Relaxed point defects in MgGeN2 (Pna21)

Each is one defect in a periodic cell, named by the atoms that it adds and removes. Nearby atoms may have rearranged, and its site needn't be the most stable one. Unless it was free, the lattice is the bulk crystal's, which may come from another functional.

One N vacancy (Ge16Mg16N31, charge +3), loosely relaxed in r2SCAN:
63
Lattice="-5.4975 -6.6068 5.1707 5.4975 -6.6068 5.1707 -5.4975 6.6068 5.1707" pbc="T T T"
Mg -0.604 -1.053 2.65
N -0.332 -4.011 4.48
N -3.092 0.726 4.49
N -3.296 -2.359 4.67
N -0.542 -0.916 4.674
Mg -2.272 -4.105 5.136
Mg 3.195 -4.124 5.123
Mg 0.465 -5.784 5.154
Ge -5.088 -2.459 5.167
Ge 0.407 -2.472 5.191
Ge -2.359 -0.821 5.212
Mg -5.036 0.82 5.171
Mg -2.339 2.48 5.221
Ge -5.079 4.13 5.204
N -2.431 -7.347 7.059
N 3.071 -7.318 7.074
N -5.142 -2.591 7.061
N 0.316 -2.572 7.053
N -2.434 -0.725 7.07
N -5.14 3.991 7.061
N 0.527 -5.671 7.246
N -2.186 -4.224 7.234
N 3.236 -4.247 7.218
N -4.943 0.942 7.245
N -7.69 2.372 7.254
N -2.214 2.359 7.271
Mg -0.4 -7.458 7.748
Mg -5.943 -0.759 7.747
Mg -0.516 -0.847 7.73
Mg -3.225 -9.122 7.771
Mg 2.268 -9.118 7.753
Ge 2.305 -5.802 7.812
Ge -0.35 -4.113 7.793
Mg -3.203 -2.486 7.768
Ge -3.161 0.822 7.796
Ge -5.891 2.45 7.79
Ge -2.764 -5.798 7.895
Ge -6.163 -3.796 7.906
N -0.333 -4.016 9.648
N -0.353 -10.604 9.663
N -3.096 -5.881 9.67
N -5.851 -4.029 9.67
N -8.541 0.721 9.658
N -3.088 0.71 9.659
N -3.297 -8.967 9.842
N -0.554 -7.538 9.832
N -8.782 -2.363 9.83
N -3.283 -2.367 9.841
N -6.032 -0.956 9.832
Mg 0.458 -12.424 9.854
N -0.545 -0.948 9.862
Ge -7.826 -0.842 10.333
Ge -2.335 -7.479 10.393
Mg -5.051 -5.8 10.407
Mg -2.259 -4.078 10.366
Ge -5.055 -2.448 10.388
Ge -2.348 -0.824 10.373
N -2.397 -7.32 12.245
N -5.159 -2.606 12.234
N -4.957 -5.684 12.517
Mg -3.285 -9.038 12.916
Ge -3.115 -5.761 12.948
Ge -5.932 -4.121 12.954

One N vacancy (Ge16Mg16N31, charge -3, atomic moments summing to 0.9 μB), loosely relaxed in r2SCAN:
63
Lattice="-5.4975 -6.6068 5.1707 5.4975 -6.6068 5.1707 -5.4975 6.6068 5.1707" pbc="T T T"
Mg -0.412 -0.693 2.57
N -0.348 -4.023 4.493
N -3.103 0.695 4.502
N -3.284 -2.388 4.664
N -0.556 -0.951 4.681
Mg -2.286 2.5 5.111
Mg 0.462 -5.785 5.19
Mg -2.295 -4.145 5.237
Mg 3.235 -4.115 5.235
Ge -5.091 -2.498 5.233
Ge 0.42 -2.467 5.204
Ge -2.349 -0.851 5.212
Mg -5.045 0.815 5.168
Ge -5.088 4.178 5.228
Mg -5.007 -5.766 5.3
N -2.262 -7.371 7.071
N 3.072 -7.32 7.076
N -5.214 -2.6 7.071
N 0.355 -2.542 7.071
N -2.448 -0.735 7.087
N -5.188 4.028 7.095
N -2.224 2.366 7.228
N 0.543 -5.67 7.273
N -2.143 -4.231 7.284
N 3.138 -4.161 7.305
N -4.966 0.938 7.256
Mg -3.209 -9.047 7.73
Ge -3.395 -5.838 7.665
Ge -5.882 -4.414 7.689
Mg -3.271 -2.569 7.748
Mg -5.967 -0.846 7.741
Mg -0.482 -0.797 7.726
Mg 2.313 -9.099 7.751
Mg -0.417 -7.419 7.783
Ge 2.341 -5.741 7.792
Ge -0.39 -4.115 7.792
Ge -3.166 0.839 7.79
Ge -5.921 2.471 7.79
N -0.34 -10.637 9.625
N -8.578 0.717 9.63
N -3.05 -5.898 9.653
N -5.861 -3.987 9.673
N -0.294 -3.995 9.678
N -3.092 0.738 9.663
N -3.28 -8.984 9.824
N -3.285 -2.347 9.837
N -6.017 -0.91 9.81
N -0.552 -0.919 9.808
N -0.521 -7.557 9.851
N -8.796 -2.332 9.86
Mg -5.019 -5.763 10.239
Mg -2.279 -4.128 10.257
Ge -2.335 -7.427 10.36
Ge -5.1 -2.47 10.364
Ge -7.806 -0.818 10.406
Ge -2.338 -0.818 10.378
N -2.406 -7.326 12.242
N -5.111 -2.579 12.251
N -4.963 -5.664 12.372
N -2.208 -4.242 12.388
Ge -3.168 -5.776 12.934
Ge -5.906 -4.125 12.927
Mg -3.23 -9.049 12.958

One N vacancy (Ge16Mg16N31, charge +2, atomic moments summing to 0.5 μB), loosely relaxed in r2SCAN:
63
Lattice="-5.4975 -6.6068 5.1707 5.4975 -6.6068 5.1707 -5.4975 6.6068 5.1707" pbc="T T T"
Mg -0.539 -0.957 2.626
N -0.337 -4.012 4.482
N -3.092 0.722 4.489
N -3.294 -2.356 4.665
N -0.536 -0.919 4.675
Mg -5.036 -5.804 4.778
Mg 3.202 -4.121 5.147
Mg 0.465 -5.786 5.151
Mg -2.275 -4.102 5.153
Ge -5.086 -2.455 5.18
Ge 0.41 -2.474 5.197
Ge -2.35 -0.823 5.206
Mg -5.036 0.819 5.174
Mg -2.314 2.484 5.187
Ge -5.081 4.126 5.202
N -2.44 -7.329 7.065
N 3.091 -7.315 7.076
N -5.147 -2.59 7.065
N 0.33 -2.594 7.063
N -2.42 -0.718 7.069
N -5.148 4.004 7.065
N 0.534 -5.672 7.241
N 3.275 -4.26 7.24
N -2.203 -4.224 7.244
N -7.696 2.372 7.246
N -4.95 0.938 7.255
N -2.211 2.362 7.255
Mg 2.275 -9.103 7.749
Mg -0.492 -0.848 7.736
Mg -3.221 -9.116 7.761
Mg -0.448 -7.424 7.753
Ge -3.01 -5.77 7.836
Ge 2.315 -5.795 7.805
Ge -0.382 -4.136 7.793
Ge -6.009 -3.99 7.848
Mg -3.205 -2.478 7.761
Mg -5.959 -0.789 7.751
Ge -3.158 0.828 7.792
Ge -5.899 2.46 7.79
N -0.353 -10.599 9.661
N -3.104 -5.883 9.671
N -5.838 -4.029 9.677
N -0.336 -4.021 9.653
N -8.545 0.725 9.658
N -3.082 0.716 9.658
N -3.294 -8.971 9.84
N -0.552 -7.536 9.838
N -8.786 -2.363 9.83
N -3.286 -2.359 9.842
N -6.04 -0.95 9.838
N -0.541 -0.946 9.861
Mg -2.272 -4.094 10.345
Ge -2.342 -7.462 10.38
Mg -5.043 -5.795 10.412
Ge -5.068 -2.452 10.382
Ge -7.833 -0.84 10.351
Ge -2.344 -0.824 10.376
N -2.409 -7.322 12.239
N -5.167 -2.584 12.239
N -4.959 -5.677 12.513
Mg -3.238 -9.072 12.919
Ge -3.124 -5.763 12.951
Ge -5.927 -4.115 12.955

One N vacancy (Ge16Mg16N31, charge -2, atomic moments summing to 0.4 μB), relaxed in r2SCAN:
63
Lattice="-5.4975 -6.6068 5.1707 5.4975 -6.6068 5.1707 -5.4975 6.6068 5.1707" pbc="T T T"
Mg -0.406 -0.623 2.571
N -0.34 -4.011 4.493
N -3.117 0.706 4.498
N -3.274 -2.382 4.671
N -0.541 -0.919 4.662
Mg -2.276 2.497 5.108
Mg 0.458 -5.787 5.174
Mg -4.999 -5.73 5.198
Mg -2.28 -4.135 5.215
Mg 3.218 -4.109 5.22
Ge -5.079 -2.512 5.232
Ge 0.407 -2.453 5.203
Ge -2.343 -0.833 5.202
Mg -5.053 0.824 5.177
Ge -5.085 4.172 5.223
N -2.248 -7.422 7.068
N 3.092 -7.285 7.08
N -5.195 -2.691 7.079
N 0.278 -2.558 7.073
N -2.448 -0.735 7.081
N -5.177 4.08 7.097
N -2.209 2.355 7.216
N 0.503 -5.681 7.266
N -2.22 -4.293 7.281
N 3.08 -4.145 7.292
N -4.969 0.956 7.258
Mg -3.194 -9.092 7.74
Ge -3.288 -5.92 7.702
Ge -6.006 -4.402 7.691
Mg -3.256 -2.558 7.75
Mg -5.955 -0.876 7.724
Mg -0.492 -0.786 7.749
Mg 2.329 -9.081 7.753
Mg -0.404 -7.449 7.801
Ge 2.301 -5.736 7.793
Ge -0.44 -4.139 7.792
Ge -3.165 0.84 7.785
Ge -5.908 2.5 7.794
N -0.354 -10.62 9.61
N -5.841 -3.996 9.649
N -8.558 0.718 9.643
N -3.017 -5.902 9.666
N -0.317 -3.99 9.67
N -3.091 0.739 9.658
N -3.291 -8.974 9.831
N -3.266 -2.341 9.835
N -6.01 -0.919 9.796
N -0.51 -7.566 9.883
N -8.797 -2.338 9.857
N -0.528 -0.892 9.855
Mg -4.997 -5.755 10.264
Mg -2.279 -4.12 10.295
Ge -2.325 -7.441 10.381
Ge -5.086 -2.47 10.353
Ge -7.791 -0.834 10.39
Ge -2.335 -0.805 10.383
N -5.092 -2.584 12.238
N -2.409 -7.336 12.256
N -4.944 -5.667 12.39
N -2.194 -4.229 12.403
Ge -3.144 -5.77 12.943
Ge -5.896 -4.122 12.915
Mg -3.288 -9.039 12.957

One Ge vacancy (Ge15Mg16N32, charge -4), relaxed in r2SCAN:
63
Lattice="-5.4975 -6.6068 5.1707 5.4975 -6.6068 5.1707 -5.4975 6.6068 5.1707" pbc="T T T"
N -2.225 2.346 2.093
Mg -0.489 -0.82 2.614
N -0.305 -4.038 4.494
N -3.069 0.715 4.478
N -3.046 -2.39 4.649
N -0.466 -0.894 4.693
Mg 0.46 -5.812 5.159
Mg -5.041 -5.742 5.173
Mg -2.304 -4.104 5.17
Mg 3.313 -4.065 5.175
Ge 0.409 -2.458 5.205
Ge -2.322 -0.88 5.18
Mg -5.016 0.765 5.17
Mg -2.313 2.483 5.162
Ge -5.085 4.143 5.207
N -2.426 -7.334 7.069
N 3.074 -7.345 7.062
N 0.326 -2.601 7.085
N -2.375 -0.671 7.077
N -5.161 4.026 7.082
N 0.544 -5.686 7.235
N -2.257 2.385 7.21
N -4.98 -5.698 7.257
N -2.191 -4.277 7.26
N -5.166 -2.582 7.32
N -4.956 0.953 7.261
Mg -3.256 -2.478 7.593
Mg -5.965 -0.855 7.611
Mg -0.45 -0.79 7.75
Mg -3.205 -9.096 7.787
Mg -0.461 -7.479 7.846
Ge -3.189 -5.783 7.803
Ge 2.34 -5.788 7.786
Ge -0.406 -4.167 7.798
Ge -5.891 -4.096 7.804
Ge -3.151 0.851 7.799
Ge -5.917 2.469 7.798
Mg 2.212 -9.107 7.862
N -0.402 -10.791 9.589
N -3.188 -5.836 9.657
N -5.901 -4.058 9.712
N -0.313 -4.019 9.669
N -8.581 0.714 9.662
N -3.111 0.717 9.673
N -0.645 -7.328 9.802
N -8.795 -2.354 9.818
N -3.264 -2.371 9.798
N -6.052 -0.923 9.809
N -0.535 -0.946 9.842
N -3.298 -8.957 9.861
Ge -2.317 -7.377 10.347
Mg -2.286 -4.126 10.315
Ge -5.094 -2.487 10.299
Mg -5.06 -5.765 10.353
Ge -7.825 -0.828 10.37
Ge -2.348 -0.839 10.36
N -2.459 -7.317 12.245
N -5.173 -2.596 12.185
N -4.938 -5.676 12.378
N -2.206 -4.247 12.408
Mg -3.195 -9.101 12.889
Ge -3.178 -5.773 12.956
Ge -5.923 -4.146 13.003

One Ge vacancy (Ge15Mg16N32, charge -3, atomic moments summing to 0.7 μB), loosely relaxed in r2SCAN:
63
Lattice="-5.4975 -6.6068 5.1707 5.4975 -6.6068 5.1707 -5.4975 6.6068 5.1707" pbc="T T T"
Mg -0.489 -0.834 2.604
N -0.308 -4.036 4.491
N -3.055 0.727 4.473
N -3.081 -2.389 4.717
N -0.47 -0.878 4.683
Mg -5.037 -5.768 5.154
Mg 0.45 -5.816 5.152
Mg -2.297 -4.107 5.166
Mg 3.273 -4.079 5.155
Ge 0.398 -2.451 5.196
Ge -2.317 -0.872 5.184
Mg -5.012 0.777 5.166
Mg -2.3 2.494 5.161
Ge -5.089 4.134 5.202
N 3.07 -7.354 7.055
N -2.405 -7.334 7.065
N 0.315 -2.601 7.077
N -2.37 -0.657 7.077
N -5.155 4.025 7.076
N -4.971 -5.707 7.24
N 0.537 -5.698 7.236
N -2.233 2.392 7.214
N -2.192 -4.285 7.254
N 3.266 -4.26 7.252
N -5.16 -2.596 7.305
N -4.946 0.969 7.254
Mg -3.179 -2.475 7.575
Mg -5.984 -0.797 7.572
Mg -0.443 -0.783 7.744
Mg -3.204 -9.093 7.78
Ge -3.172 -5.791 7.803
Ge 2.329 -5.802 7.782
Ge -5.927 -4.184 7.773
Ge -0.406 -4.169 7.793
Ge -3.146 0.864 7.796
Ge -5.918 2.477 7.797
Mg 2.217 -9.104 7.91
Mg -0.458 -7.484 7.901
N -0.408 -10.79 9.646
N -3.187 -5.838 9.654
N -5.874 -4.016 9.652
N -0.321 -4.022 9.662
N -8.573 0.709 9.663
N -3.122 0.711 9.668
N -8.795 -2.358 9.818
N -3.288 -2.366 9.77
N -6.042 -0.951 9.767
N -0.536 -0.954 9.834
N -3.308 -8.953 9.854
N -0.629 -7.358 9.874
Mg -2.29 -4.122 10.314
Ge -2.346 -0.838 10.349
Ge -2.328 -7.381 10.353
Mg -5.057 -5.751 10.354
Ge -5.084 -2.475 10.354
Ge -7.818 -0.836 10.361
N -2.475 -7.321 12.249
N -5.167 -2.591 12.217
N -4.943 -5.652 12.387
N -2.213 -4.235 12.409
Mg -3.221 -9.099 12.893
Ge -3.178 -5.766 12.958
Ge -5.92 -4.135 13.053

One interstitial N atom (Ge16Mg16N33, charge +1, atomic moments summing to 1.5 μB), loosely relaxed in r2SCAN:
65
Lattice="-5.4975 -6.6068 5.1707 5.4975 -6.6068 5.1707 -5.4975 6.6068 5.1707" pbc="T T T"
N -2.211 2.36 2.123
Mg -0.435 -0.806 2.598
N -3.718 -2.512 4.293
N -0.27 -4.029 4.508
N -3.071 0.702 4.525
N -0.389 -0.851 4.694
N -2.724 -2.355 5.072
Mg -5.04 -5.78 5.188
Mg 0.482 -5.821 5.201
Mg 3.106 -4.156 5.223
Ge -5.401 -2.527 5.227
Ge 0.435 -2.462 5.236
Mg -5.021 0.794 5.203
Mg -2.303 2.525 5.17
Ge -5.073 4.136 5.248
Mg -2.117 -4.299 5.292
Ge -2.077 -0.586 5.351
N -2.415 -7.319 7.093
N 3.113 -7.326 7.097
N -5.153 -2.585 7.058
N 0.339 -2.583 7.1
N -5.143 4.024 7.113
N -2.334 -0.655 7.17
N -7.67 2.354 7.243
N -2.234 2.371 7.248
N -4.944 -5.653 7.261
N 0.562 -5.681 7.296
N -2.177 -4.261 7.335
N -4.949 0.929 7.276
Mg 2.257 -9.134 7.441
Mg -3.174 -2.476 7.741
Mg -3.202 -9.087 7.785
Mg -0.475 -7.418 7.766
Ge -3.159 -5.781 7.82
Ge 2.357 -5.795 7.815
Ge -5.904 -4.146 7.803
Ge -0.372 -4.139 7.837
Mg -5.97 -0.801 7.768
Mg -0.392 -0.803 7.833
Ge -3.169 0.864 7.841
Ge -5.886 2.472 7.807
N -0.495 -10.694 9.671
N -3.075 -5.866 9.681
N -5.85 -4.011 9.659
N -0.288 -4.028 9.696
N -8.586 0.728 9.688
N -3.11 0.696 9.696
N -6.054 -0.922 9.841
N -3.279 -8.968 9.873
N -0.604 -7.527 9.854
N -3.292 -2.369 9.895
N -8.791 -2.349 9.853
N -0.522 -0.941 9.885
Mg -2.233 -4.128 10.31
Ge -2.391 -7.412 10.413
Mg -4.958 -5.704 10.383
Ge -5.125 -2.459 10.362
Ge -7.847 -0.832 10.396
Ge -2.317 -0.826 10.389
N -5.232 -2.584 12.222
N -2.428 -7.314 12.278
N -4.944 -5.638 12.466
Mg -3.211 -9.091 12.951
Ge -3.146 -5.748 12.99
Ge -5.948 -4.134 12.962

One interstitial N atom (Ge16Mg16N33, charge +3), loosely relaxed in r2SCAN:
65
Lattice="-5.4975 -6.6068 5.1707 5.4975 -6.6068 5.1707 -5.4975 6.6068 5.1707" pbc="T T T"
N -2.202 2.37 2.106
Mg -0.447 -0.805 2.578
N -3.455 -2.595 4.165
N -0.308 -4.007 4.513
N -3.089 0.729 4.519
N -0.426 -0.871 4.682
N -2.635 -2.484 4.948
Mg -5.03 -5.796 5.201
Mg 0.507 -5.829 5.198
Mg 3.117 -4.155 5.206
Mg -5.026 0.812 5.226
Mg -2.313 2.558 5.18
Ge -5.545 -2.504 5.339
Ge 0.445 -2.469 5.257
Ge -5.081 4.136 5.256
Mg -2.041 -4.504 5.381
Ge -2.015 -0.404 5.399
N -2.419 -7.304 7.087
N 3.101 -7.309 7.107
N -5.158 -2.573 7.104
N 0.335 -2.572 7.105
N -2.374 -0.685 7.149
N -5.16 4.025 7.117
Mg 2.255 -9.142 7.166
N -7.689 2.341 7.24
N -4.951 -5.653 7.267
N 0.553 -5.662 7.29
N -4.964 0.942 7.298
N -2.232 2.362 7.259
N -2.196 -4.231 7.367
Mg -3.213 -9.078 7.771
Mg -0.479 -7.408 7.753
Ge -3.175 -5.784 7.821
Ge 2.349 -5.77 7.797
Ge -5.915 -4.168 7.826
Mg -3.193 -2.479 7.838
Mg -5.993 -0.771 7.798
Ge -3.189 0.873 7.842
Ge -5.908 2.483 7.805
Ge -0.365 -4.122 7.851
Mg -0.394 -0.811 7.855
N -0.399 -10.656 9.675
N -3.074 -5.877 9.673
N -5.859 -4.011 9.673
N -0.283 -4.026 9.701
N -8.607 0.699 9.671
N -3.092 0.705 9.684
N -3.278 -8.968 9.863
N -0.577 -7.518 9.852
N -8.806 -2.354 9.854
N -6.07 -0.908 9.852
N -0.529 -0.939 9.895
N -3.294 -2.372 9.97
Mg -2.215 -4.153 10.286
Ge -2.407 -7.409 10.414
Mg -4.94 -5.688 10.386
Ge -5.159 -2.446 10.364
Ge -7.868 -0.851 10.394
Ge -2.308 -0.802 10.396
N -5.251 -2.578 12.225
N -2.43 -7.319 12.268
N -4.963 -5.644 12.465
Ge -5.944 -4.128 12.948
Mg -3.214 -9.091 12.955
Ge -3.162 -5.764 12.984

One interstitial N atom (Ge16Mg16N33, charge -3), loosely relaxed in r2SCAN:
65
Lattice="-5.4975 -6.6068 5.1707 5.4975 -6.6068 5.1707 -5.4975 6.6068 5.1707" pbc="T T T"
N -2.122 2.292 2.028
Mg -0.609 -1.079 2.752
N -0.377 -4.06 4.508
N -3.008 0.687 4.487
N -3.325 -2.346 4.629
N -0.583 -1.092 4.85
Mg 3.236 -4.117 5.141
Mg -2.232 2.482 5.114
Mg 0.495 -5.774 5.216
Mg -4.979 -5.71 5.232
Mg -4.985 0.753 5.154
Ge -5.017 4.16 5.226
Mg -2.417 -4.148 5.333
Ge 0.448 -2.555 5.272
Ge -5.112 -2.527 5.259
Ge -2.365 -0.891 5.256
N -4.154 -4.37 6.517
N 3.063 -7.431 7.035
N -2.45 -7.253 7.016
N 0.547 -2.607 7.134
N -5.47 -2.368 7.082
N -2.455 -0.767 7.12
N -5.131 3.982 7.091
N -4.955 0.949 7.242
N -2.25 2.353 7.204
N 0.664 -5.7 7.282
N -1.928 -4.21 7.399
Mg -3.351 -2.645 7.625
Mg 2.2 -9.136 7.741
Mg -3.2 -9.045 7.73
Mg -0.498 -7.374 7.707
Ge -3.295 -5.668 7.696
Ge -5.736 -4.231 7.667
Mg -0.429 -0.85 7.675
Ge 2.459 -5.829 7.773
Mg -6.045 -0.673 7.799
Ge -3.168 0.814 7.787
Ge -5.923 2.456 7.792
N -5.19 -6.044 7.93
Ge -0.21 -4.14 7.869
N -8.577 0.703 9.531
N -0.387 -10.623 9.553
N -3.007 -5.85 9.627
N -5.819 -3.943 9.598
N -0.184 -4.029 9.739
N -3.073 0.712 9.657
N -3.28 -8.976 9.81
N -0.528 -7.565 9.76
N -8.725 -2.357 9.826
N -3.28 -2.359 9.767
N -0.488 -0.921 9.82
N -6.012 -0.865 9.861
Mg -5.051 -5.843 10.046
Mg -2.211 -4.102 10.205
Ge -2.312 -7.402 10.312
Ge -5.08 -2.445 10.318
Ge -2.307 -0.86 10.334
Ge -7.826 -0.787 10.338
N -2.43 -7.27 12.178
N -5.21 -2.561 12.191
N -4.995 -5.651 12.291
N -2.206 -4.213 12.354
Mg -2.996 -9.107 12.893
Ge -3.206 -5.745 12.852
Ge -5.937 -4.136 12.88

One interstitial N atom (Ge16Mg16N33, charge +2, atomic moments summing to 0.7 μB), loosely relaxed in r2SCAN:
65
Lattice="-5.4975 -6.6068 5.1707 5.4975 -6.6068 5.1707 -5.4975 6.6068 5.1707" pbc="T T T"
N -2.215 2.367 2.121
Mg -0.435 -0.806 2.59
N -3.706 -2.599 4.282
N -0.246 -4.036 4.508
N -3.077 0.708 4.532
N -0.42 -0.867 4.692
N -2.689 -2.387 4.865
Mg -5.032 -5.785 5.197
Mg 0.501 -5.829 5.209
Mg 3.104 -4.152 5.22
Ge 0.446 -2.471 5.243
Mg -5.025 0.806 5.213
Mg -2.308 2.537 5.182
Ge -5.075 4.131 5.249
Mg -2.067 -4.367 5.279
Ge -5.479 -2.49 5.282
Ge -2.068 -0.527 5.382
N -2.416 -7.306 7.09
N 3.107 -7.323 7.111
N -5.157 -2.576 7.082
N 0.347 -2.578 7.101
N -5.145 4.025 7.112
N -2.357 -0.688 7.17
N -7.66 2.335 7.245
Mg 2.281 -9.158 7.305
N 0.561 -5.672 7.299
N -4.951 -5.646 7.266
N -2.192 -4.225 7.307
N -4.946 0.924 7.282
N -2.225 2.361 7.263
Mg -3.203 -9.082 7.779
Mg -0.481 -7.405 7.762
Ge -3.164 -5.769 7.805
Ge 2.355 -5.785 7.814
Ge -5.918 -4.152 7.814
Ge -0.374 -4.127 7.831
Mg -3.195 -2.479 7.825
Mg -5.983 -0.786 7.786
Mg -0.392 -0.813 7.842
Ge -3.173 0.859 7.845
Ge -5.877 2.471 7.805
N -0.457 -10.669 9.688
N -3.083 -5.854 9.666
N -5.858 -4.011 9.669
N -0.289 -4.028 9.687
N -8.589 0.716 9.681
N -3.093 0.694 9.696
N -3.277 -8.958 9.866
N -0.608 -7.505 9.851
N -8.794 -2.351 9.858
N -6.054 -0.918 9.851
N -0.519 -0.939 9.89
N -3.29 -2.377 9.956
Mg -2.216 -4.146 10.316
Ge -2.407 -7.396 10.407
Mg -4.958 -5.699 10.382
Ge -5.142 -2.457 10.373
Ge -7.851 -0.838 10.398
Ge -2.304 -0.816 10.403
N -5.23 -2.576 12.243
N -2.429 -7.313 12.269
N -4.953 -5.64 12.467
Mg -3.209 -9.084 12.958
Ge -3.151 -5.755 12.987
Ge -5.94 -4.132 12.965

One interstitial N atom (Ge16Mg16N33, charge -2, atomic moments summing to 0.7 μB), loosely relaxed in r2SCAN:
65
Lattice="-5.4975 -6.6068 5.1707 5.4975 -6.6068 5.1707 -5.4975 6.6068 5.1707" pbc="T T T"
N -2.135 2.309 2.039
Mg -0.615 -1.08 2.681
N -0.369 -4.047 4.502
N -3.024 0.681 4.483
N -3.324 -2.385 4.686
N -0.577 -1.054 4.773
Mg -4.994 -5.727 5.147
Mg 3.229 -4.116 5.142
Mg -2.247 2.48 5.12
Mg 0.497 -5.769 5.201
Ge -5.141 -2.478 5.224
Ge 0.442 -2.527 5.243
Ge -2.357 -0.886 5.249
Mg -4.991 0.776 5.153
Ge -5.022 4.155 5.218
Mg -2.385 -4.179 5.307
N -4.222 -4.554 6.594
N 3.039 -7.424 7.037
N -2.436 -7.271 7.028
N 0.506 -2.582 7.108
N -5.391 -2.387 7.067
N -2.433 -0.762 7.111
N -5.124 3.972 7.078
N -4.948 0.943 7.242
N -2.239 2.352 7.206
N 0.65 -5.679 7.268
N -1.954 -4.216 7.365
Mg -3.325 -2.625 7.636
Mg -3.196 -9.059 7.728
Mg -0.478 -7.376 7.693
Ge -3.213 -5.697 7.746
Ge -5.786 -4.181 7.711
Mg -0.433 -0.837 7.701
Mg 2.21 -9.144 7.771
Ge 2.436 -5.821 7.774
Ge -0.231 -4.124 7.845
Mg -6.024 -0.696 7.797
Ge -3.158 0.813 7.782
Ge -5.912 2.451 7.791
N -5.185 -6.028 7.913
N -8.566 0.697 9.536
N -0.383 -10.605 9.562
N -3.008 -5.844 9.647
N -5.825 -3.943 9.614
N -0.205 -4.02 9.712
N -3.068 0.713 9.652
N -3.278 -8.968 9.807
N -0.535 -7.538 9.754
N -8.732 -2.357 9.824
N -3.281 -2.363 9.765
N -0.498 -0.923 9.835
N -6.011 -0.873 9.864
Mg -5.041 -5.815 10.103
Mg -2.212 -4.09 10.244
Ge -2.316 -7.408 10.321
Ge -5.073 -2.44 10.332
Ge -2.32 -0.859 10.336
Ge -7.824 -0.797 10.343
N -2.415 -7.284 12.183
N -5.192 -2.565 12.201
N -4.982 -5.653 12.313
N -2.199 -4.215 12.367
Mg -3.049 -9.098 12.895
Ge -3.185 -5.753 12.859
Ge -5.932 -4.131 12.884

One interstitial Ge atom (Ge17Mg16N32, charge +4), loosely relaxed in r2SCAN:
65
Lattice="-5.4975 -6.6068 5.1707 5.4975 -6.6068 5.1707 -5.4975 6.6068 5.1707" pbc="T T T"
N -2.149 2.351 2.143
Mg -0.414 -0.839 2.695
N -0.301 -4.103 4.467
N -3.05 0.729 4.577
N -3.254 -2.378 4.745
N -0.464 -0.962 4.828
Ge 0.514 -2.61 5.144
Mg -5.049 0.817 5.11
Mg 0.526 -5.805 5.25
Mg -2.206 -4.102 5.214
Ge -2.335 -0.827 5.243
Mg -2.233 2.484 5.228
Mg 3.225 -4.083 5.261
Ge -5.027 -2.484 5.299
Ge -5.012 4.153 5.27
Ge -4.861 -5.776 5.384
N 0.49 -2.742 7.014
Mg -0.254 -0.964 6.974
N -2.366 -7.326 7.121
N -5.095 -2.584 7.144
N -5.155 4.011 7.124
N 3.138 -7.313 7.213
N -2.299 -0.649 7.161
N -5.026 0.921 7.193
N -4.868 -5.643 7.257
N -2.147 -4.229 7.285
N -7.741 2.349 7.325
N 0.585 -5.703 7.352
N -2.158 2.337 7.351
Ge -3.309 0.85 7.742
Mg -3.181 -9.097 7.762
Mg 2.33 -9.087 7.837
Mg -0.432 -7.423 7.823
Ge -3.018 -5.764 7.85
Ge -0.355 -4.149 7.826
Mg -3.124 -2.465 7.816
Mg -5.987 -0.826 7.761
Ge -5.93 2.456 7.786
Ge 2.373 -5.758 7.885
Ge -5.885 -4.084 7.857
Mg -1.143 0.506 8.679
N -0.222 -10.817 9.734
N -3.016 -5.885 9.698
N -5.773 -3.993 9.707
N -0.316 -3.932 9.687
N -2.987 0.72 9.66
N -3.219 -8.988 9.817
N -8.662 0.704 9.76
N -0.529 -7.635 9.893
N -8.729 -2.363 9.916
N -3.216 -2.332 9.906
N -6.005 -0.906 9.853
N -0.414 -0.749 10.06
Mg -4.944 -5.725 10.318
Ge -2.325 -7.463 10.418
Mg -2.243 -4.101 10.395
Ge -5.032 -2.423 10.379
Ge -7.769 -0.864 10.449
Ge -2.354 -0.832 10.559
N -2.456 -7.335 12.296
N -5.089 -2.525 12.264
N -5.001 -5.68 12.481
Ge -5.831 -4.026 12.898
Mg -3.166 -9.126 13.01
Ge -3.18 -5.784 12.988

One interstitial Ge atom (Ge17Mg16N32, charge +2), loosely relaxed in r2SCAN:
65
Lattice="-5.4975 -6.6068 5.1707 5.4975 -6.6068 5.1707 -5.4975 6.6068 5.1707" pbc="T T T"
Mg -0.52 -0.795 2.627
N -0.344 -3.945 4.407
N -3.057 0.724 4.53
N -3.324 -2.324 4.616
N -0.543 -0.94 4.7
Mg -2.324 -4.05 4.972
Mg -5.061 -5.783 5.155
Mg 3.188 -4.132 5.162
Ge -5.068 -2.546 5.242
Ge 0.409 -2.468 5.199
Ge -2.338 -0.835 5.209
Mg -5.03 0.851 5.151
Mg -2.266 2.491 5.156
Ge -5.112 4.246 5.271
Ge -0.858 -5.756 6.339
N -2.238 -7.239 7.032
N 3.04 -7.296 7.06
N -5.092 -2.703 7.08
N 0.351 -2.576 7.097
N -2.409 -0.739 7.067
N -5.122 4.122 7.11
N -4.963 -5.711 7.243
N -2.105 -4.328 7.227
N -2.193 2.393 7.222
N 3.271 -4.255 7.256
N -4.962 0.958 7.321
N -7.73 2.389 7.295
Mg -5.994 -0.914 7.463
Mg -3.178 -9.078 7.742
Mg 2.254 -9.067 7.702
Mg -0.454 -0.783 7.742
Ge -3.087 0.849 7.723
Ge -5.917 2.571 7.719
Ge -3.223 -5.797 7.839
Ge 2.344 -5.774 7.844
N 0.432 -5.662 7.782
Ge -5.918 -4.181 7.809
Mg -3.19 -2.5 7.757
Mg -0.401 -7.618 8.078
Ge -0.388 -3.943 8.054
Mg -5.068 0.712 9.481
N -0.359 -10.626 9.632
N -6.106 -1.111 9.573
N -3.073 0.726 9.603
N -3.086 -5.894 9.672
N -5.823 -4.079 9.663
N -8.61 0.697 9.664
N -3.293 -8.971 9.831
N -8.84 -2.4 9.844
N -3.299 -2.362 9.831
N -0.575 -0.899 9.824
N -0.415 -3.921 9.862
N -0.547 -7.572 10.085
Ge -7.847 -0.904 10.231
Ge -5.107 -2.497 10.319
Ge -2.391 -7.453 10.417
Mg -5.045 -5.815 10.363
Mg -2.368 -4.109 10.413
Ge -2.371 -0.81 10.358
N -5.181 -2.571 12.201
N -2.49 -7.323 12.259
N -4.956 -5.648 12.421
Mg -3.206 -9.107 12.928
Ge -5.901 -4.129 12.934
Ge -3.179 -5.768 12.968
